Relaxed structures: R-3 CrGeTe3(0001) on P-3m1 La2O3(0001)

1 cell of CrGeTe3(0001) on 3 of La2O3(0001), with [1-210] along [1-100]; the film is strained by −1.1% and −1.1% in the plane and +1.3% along its normal. The learned potential PET-MAD placed the film on the substrate, for up to three pairs of terminations. DFT then relaxed up to 6 Å on each side of the interface, with the rest of the substrate held and the rest of the film rigid, and the same atoms of each slab alone.

The strained slab of R-3 CrGeTe3(0001) alone (8 Cr, 8 Ge and 24 Te atoms), relaxed in r2SCAN+rVV10:
40
Lattice="0 6.7967 0 -5.8861 -3.3984 0 0 0 38.4" pbc="T T F"
Te -5.65 -1 6.926
Te -4.12 2.414 6.925
Te -1.955 5.43 6.926
Ge -1.946 1.148 7.491
Cr -3.908 -2.25 8.681
Cr -5.87 1.148 8.662
Ge -1.945 1.148 9.868
Te -4.131 -0.1 10.419
Te -5.658 3.277 10.42
Te -1.933 3.665 10.419
Te -2.145 -0.979 13.943
Te -0.004 2.039 13.943
Te -3.689 2.384 13.943
Ge -5.87 1.148 14.485
Cr -3.908 -2.25 15.669
Cr -1.946 1.148 15.713
Ge -5.87 1.148 16.897
Te -5.85 -3.142 17.439
Te -3.709 -0.123 17.439
Te -2.165 3.31 17.439
Te -3.928 2.039 20.961
Te -0.183 2.419 20.961
Te -1.727 5.782 20.961
Ge -3.908 -2.25 21.503
Cr -5.87 1.148 22.731
Cr -1.946 1.148 22.687
Ge -3.908 -2.25 23.915
Te -0.203 -0.088 24.457
Te -3.888 0.257 24.457
Te -1.747 3.275 24.457
Te -5.651 -1.014 27.979
Te -4.107 2.419 27.979
Te -1.966 5.438 27.979
Ge -1.946 1.148 28.52
Cr -3.908 -2.25 29.749
Cr -5.87 1.148 29.705
Ge -1.946 1.148 30.933
Te -4.127 -0.088 31.475
Te -5.671 3.275 31.475
Te -1.926 3.655 31.475
